Relaxed structures: Pnma GeS(100) on Fm-3m NaCl(110)

7 cells of GeS(100) on 5 of NaCl(110), with [011] along [001]; the film is strained by +2.2% and −4.2% in the plane and +0.4% along its normal. The learned potential PET-MAD placed the film on the substrate, for up to three pairs of terminations. DFT then relaxed up to 6 Å on each side of the interface, with the rest of the substrate held and the rest of the film rigid, and the same atoms of each slab alone.

The interface (50 Cl, 70 Ge, 50 Na and 70 S atoms), relaxed in r2SCAN+rVV10:
240
Lattice="0 5.5514 0 -19.6273 0 0 0 0 57.6" pbc="T T F"
Cl -17.66 0 6.502
Cl -13.734 0 6.502
Cl -9.809 0 6.502
Cl -5.883 0 6.502
Cl -1.958 0 6.502
Na -17.669 2.779 6.702
Na -13.744 2.779 6.702
Na -9.818 2.779 6.702
Na -5.893 2.779 6.702
Na -1.967 2.779 6.702
Na -19.621 0.002 8.421
Na -15.696 0.002 8.421
Na -11.77 0.002 8.421
Na -7.845 0.002 8.421
Na -3.919 0.002 8.421
Cl -15.703 2.776 8.515
Cl -11.778 2.776 8.515
Cl -7.852 2.776 8.515
Cl -3.927 2.776 8.515
Cl -0.001 2.776 8.515
Cl -17.663 0 10.441
Cl -13.738 0 10.441
Cl -9.813 0 10.441
Cl -5.887 0 10.441
Cl -1.962 0 10.441
Na -17.668 2.776 10.489
Na -13.742 2.776 10.489
Na -9.817 2.776 10.489
Na -5.891 2.776 10.489
Na -1.966 2.776 10.489
Na -15.702 0 12.423
Na -11.776 0 12.423
Na -7.851 0 12.423
Na -3.925 0 12.423
Na 0 0 12.423
Cl -15.702 2.776 12.423
Cl -11.776 2.776 12.423
Cl -7.851 2.776 12.423
Cl -3.925 2.776 12.423
Cl 0 2.776 12.423
Cl -17.665 0 14.386
Cl -13.739 0 14.386
Cl -9.814 0 14.386
Cl -5.888 0 14.386
Cl -1.963 0 14.386
Na -17.665 2.776 14.386
Na -13.739 2.776 14.386
Na -9.814 2.776 14.386
Na -5.888 2.776 14.386
Na -1.963 2.776 14.386
Na -15.702 0 16.349
Na -11.776 0 16.349
Na -7.851 0 16.349
Na -3.925 0 16.349
Na 0 0 16.349
Cl -15.702 2.776 16.349
Cl -11.776 2.776 16.349
Cl -7.851 2.776 16.349
Cl -3.925 2.776 16.349
Cl 0 2.776 16.349
Cl -17.665 0 18.311
Cl -13.739 0 18.311
Cl -9.814 0 18.311
Cl -5.888 0 18.311
Cl -1.963 0 18.311
Na -17.665 2.776 18.311
Na -13.739 2.776 18.311
Na -9.814 2.776 18.311
Na -5.888 2.776 18.311
Na -1.963 2.776 18.311
Na -19.61 0.006 20.27
Na -7.848 0.001 20.272
Na -3.933 0.006 20.264
Cl -19.616 2.781 20.281
Cl -15.709 2.767 20.287
Cl -11.773 2.773 20.272
Cl -7.846 2.777 20.282
Cl -3.93 2.783 20.277
Na -15.712 5.541 20.277
Na -11.774 5.55 20.264
Cl -1.948 0 22.228
Cl -13.75 5.54 22.248
Cl -17.659 0.001 22.307
Cl -5.896 0.039 22.278
Na -17.673 2.776 22.306
Na -13.719 2.762 22.265
Na -9.818 2.751 22.278
Na -5.881 2.816 22.305
Na -1.959 2.776 22.26
Cl -9.804 5.529 22.26
Na -3.892 0.075 24.075
Na -11.784 5.445 24.084
Na -0.044 5.463 24.149
Na -7.86 0.044 24.174
Na -15.665 0.073 24.184
Cl -11.777 2.678 24.171
Cl -0.036 2.711 24.193
Cl -15.667 2.844 24.173
Cl -7.874 2.826 24.174
Cl -3.877 2.835 24.17
Ge -1.512 2.301 27.044
Ge -18.365 0.012 27.11
Ge -12.734 0.802 27.061
Ge -7.112 1.528 27.127
Ge -9.975 3.81 27.126
Ge -15.636 3.012 27.191
Ge -4.416 4.636 27.186
S -10.31 0.738 27.321
S -1.965 4.673 27.287
S -15.962 5.491 27.293
S -4.696 1.54 27.435
S -13.149 3.127 27.391
S -7.529 3.874 27.427
S -18.685 2.375 27.453
S -13.133 0.345 29.391
S -1.898 1.921 29.448
S -18.741 5.122 29.417
S -7.525 1.11 29.475
S -10.331 3.503 29.481
S -4.711 4.301 29.52
S -15.925 2.727 29.602
Ge -15.555 0.343 29.706
Ge -9.958 1.107 29.706
Ge -12.782 3.501 29.732
Ge -1.555 5.095 29.666
Ge -4.315 1.905 29.784
Ge -18.373 2.726 29.803
Ge -7.168 4.277 29.78
Ge -17.614 0.765 32.396
Ge -12.006 1.558 32.396
Ge -6.398 2.351 32.396
Ge -0.791 3.144 32.396
Ge -14.81 3.937 32.396
Ge -9.202 4.73 32.396
Ge -3.594 5.523 32.396
S -0.425 0.759 32.681
S -14.444 1.552 32.681
S -8.837 2.345 32.681
S -3.229 3.138 32.681
S -17.248 3.932 32.681
S -11.64 4.724 32.681
S -6.033 5.518 32.681
S -3.229 0.361 34.771
S -17.248 1.155 34.771
S -11.64 1.948 34.771
S -6.032 2.741 34.771
S -0.425 3.534 34.771
S -14.444 4.327 34.771
S -8.836 5.12 34.771
Ge -0.792 0.366 35.058
Ge -14.811 1.159 35.058
Ge -9.203 1.952 35.058
Ge -3.595 2.745 35.058
Ge -17.615 3.538 35.058
Ge -12.007 4.332 35.058
Ge -6.399 5.125 35.058
Ge -12.744 0.765 37.679
Ge -7.136 1.558 37.679
Ge -1.528 2.351 37.679
Ge -15.548 3.144 37.679
Ge -9.94 3.937 37.679
Ge -4.332 4.73 37.679
Ge -18.352 5.523 37.679
S -10.305 0.771 37.962
S -4.697 1.564 37.962
S -18.716 2.357 37.962
S -13.108 3.15 37.962
S -7.501 3.943 37.962
S -1.893 4.736 37.962
S -15.912 5.529 37.962
S -13.106 0.373 40.053
S -7.498 1.166 40.053
S -1.891 1.959 40.053
S -15.91 2.752 40.053
S -10.302 3.545 40.053
S -4.694 4.338 40.053
S -18.714 5.131 40.053
Ge -15.546 0.368 40.338
Ge -9.938 1.161 40.338
Ge -4.33 1.955 40.338
Ge -18.35 2.748 40.338
Ge -12.742 3.541 40.338
Ge -7.134 4.334 40.338
Ge -1.526 5.127 40.338
Ge -17.614 0.765 42.959
Ge -12.006 1.558 42.959
Ge -6.398 2.351 42.959
Ge -0.791 3.144 42.959
Ge -14.81 3.937 42.959
Ge -9.202 4.73 42.959
Ge -3.594 5.523 42.959
S -0.425 0.759 43.245
S -14.444 1.552 43.245
S -8.837 2.345 43.245
S -3.229 3.138 43.245
S -17.248 3.932 43.245
S -11.64 4.724 43.245
S -6.033 5.518 43.245
S -3.229 0.361 45.334
S -17.248 1.155 45.334
S -11.64 1.948 45.334
S -6.032 2.741 45.334
S -0.425 3.534 45.334
S -14.444 4.327 45.334
S -8.836 5.12 45.334
Ge -0.792 0.366 45.621
Ge -14.811 1.159 45.621
Ge -9.203 1.952 45.621
Ge -3.595 2.745 45.621
Ge -17.615 3.538 45.621
Ge -12.007 4.332 45.621
Ge -6.399 5.125 45.621
Ge -12.827 0.672 48.371
Ge -7.219 1.465 48.371
Ge -1.611 2.258 48.371
Ge -15.631 3.051 48.371
Ge -10.023 3.845 48.371
Ge -4.415 4.638 48.371
Ge -18.435 5.431 48.371
S -10.38 0.687 48.647
S -4.772 1.48 48.647
S -18.792 2.273 48.647
S -13.184 3.066 48.647
S -7.576 3.859 48.647
S -1.968 4.652 48.647
S -15.988 5.445 48.647
S -13.189 0.283 50.713
S -7.582 1.076 50.713
S -1.974 1.869 50.713
S -15.993 2.662 50.713
S -10.386 3.455 50.713
S -4.778 4.248 50.713
S -18.797 5.042 50.713
Ge -15.637 0.263 50.998
Ge -10.03 1.056 50.998
Ge -4.422 1.849 50.998
Ge -18.441 2.642 50.998
Ge -12.833 3.435 50.998
Ge -7.226 4.228 50.998
Ge -1.618 5.021 50.998

The strained slab of Pnma GeS(100) alone (70 Ge and 70 S atoms), relaxed in r2SCAN+rVV10:
140
Lattice="0 5.5514 0 -19.6273 0 0 0 0 38.4" pbc="T T F"
Ge -12.762 0.718 7.254
Ge -7.153 1.511 7.255
Ge -1.546 2.304 7.254
Ge -15.566 3.097 7.254
Ge -9.958 3.89 7.255
Ge -4.35 4.683 7.254
Ge -18.369 5.476 7.254
S -10.327 0.731 7.53
S -4.718 1.523 7.529
S -18.739 2.317 7.529
S -13.131 3.109 7.53
S -7.523 3.903 7.53
S -1.915 4.695 7.529
S -15.935 5.489 7.53
S -13.123 0.34 9.598
S -7.515 1.133 9.598
S -1.907 1.927 9.598
S -15.927 2.72 9.598
S -10.319 3.512 9.598
S -4.712 4.306 9.598
S -18.73 5.099 9.598
Ge -15.559 0.33 9.882
Ge -9.951 1.123 9.882
Ge -4.343 1.916 9.882
Ge -18.363 2.709 9.882
Ge -12.755 3.502 9.882
Ge -7.147 4.295 9.882
Ge -1.539 5.088 9.882
Ge -3.545 0.012 12.589
Ge -17.565 0.805 12.589
Ge -11.957 1.598 12.589
Ge -6.349 2.391 12.589
Ge -0.741 3.184 12.589
Ge -14.761 3.977 12.589
Ge -9.153 4.77 12.589
S -5.983 0.006 12.874
S -0.376 0.799 12.874
S -14.395 1.592 12.874
S -8.787 2.386 12.874
S -3.179 3.179 12.874
S -17.199 3.972 12.874
S -11.591 4.765 12.874
S -3.179 0.402 14.964
S -17.199 1.195 14.964
S -11.591 1.988 14.964
S -5.983 2.781 14.964
S -0.375 3.574 14.964
S -14.395 4.367 14.964
S -8.787 5.16 14.964
Ge -0.742 0.406 15.251
Ge -14.762 1.199 15.251
Ge -9.154 1.992 15.251
Ge -3.546 2.785 15.251
Ge -17.566 3.579 15.251
Ge -11.958 4.372 15.251
Ge -6.35 5.165 15.251
Ge -18.302 0.012 17.872
Ge -12.694 0.805 17.872
Ge -7.087 1.598 17.872
Ge -1.479 2.391 17.872
Ge -15.498 3.184 17.872
Ge -9.891 3.977 17.872
Ge -4.283 4.77 17.872
S -15.863 0.018 18.155
S -10.255 0.811 18.155
S -4.647 1.604 18.155
S -18.667 2.397 18.155
S -13.059 3.19 18.155
S -7.451 3.983 18.155
S -1.844 4.776 18.155
S -13.057 0.413 20.246
S -7.449 1.206 20.246
S -1.841 1.999 20.246
S -15.861 2.792 20.246
S -10.253 3.586 20.246
S -4.645 4.378 20.246
S -18.665 5.172 20.246
Ge -15.496 0.409 20.53
Ge -9.889 1.202 20.53
Ge -4.281 1.995 20.53
Ge -18.3 2.788 20.53
Ge -12.693 3.581 20.53
Ge -7.085 4.374 20.53
Ge -1.477 5.167 20.53
Ge -3.545 0.012 23.152
Ge -17.565 0.805 23.152
Ge -11.957 1.598 23.152
Ge -6.349 2.391 23.152
Ge -0.741 3.184 23.152
Ge -14.761 3.977 23.152
Ge -9.153 4.77 23.152
S -5.983 0.006 23.438
S -0.376 0.799 23.438
S -14.395 1.592 23.438
S -8.787 2.386 23.438
S -3.179 3.179 23.438
S -17.199 3.972 23.438
S -11.591 4.765 23.438
S -3.179 0.402 25.527
S -17.199 1.195 25.527
S -11.591 1.988 25.527
S -5.983 2.781 25.527
S -0.375 3.574 25.527
S -14.395 4.367 25.527
S -8.787 5.16 25.527
Ge -0.742 0.406 25.814
Ge -14.762 1.199 25.814
Ge -9.154 1.992 25.814
Ge -3.546 2.785 25.814
Ge -17.566 3.579 25.814
Ge -11.958 4.372 25.814
Ge -6.35 5.165 25.814
Ge -12.778 0.712 28.563
Ge -7.17 1.506 28.563
Ge -1.562 2.299 28.563
Ge -15.581 3.092 28.563
Ge -9.974 3.885 28.563
Ge -4.366 4.678 28.563
Ge -18.385 5.471 28.563
S -10.331 0.727 28.839
S -4.723 1.52 28.839
S -18.742 2.313 28.839
S -13.135 3.106 28.839
S -7.527 3.899 28.839
S -1.919 4.692 28.839
S -15.938 5.485 28.839
S -13.14 0.323 30.906
S -7.532 1.116 30.906
S -1.925 1.909 30.906
S -15.944 2.703 30.906
S -10.336 3.495 30.906
S -4.729 4.289 30.906
S -18.748 5.082 30.906
Ge -15.588 0.303 31.191
Ge -9.98 1.096 31.191
Ge -4.372 1.889 31.191
Ge -18.392 2.682 31.191
Ge -12.784 3.475 31.191
Ge -7.176 4.268 31.191
Ge -1.569 5.061 31.191
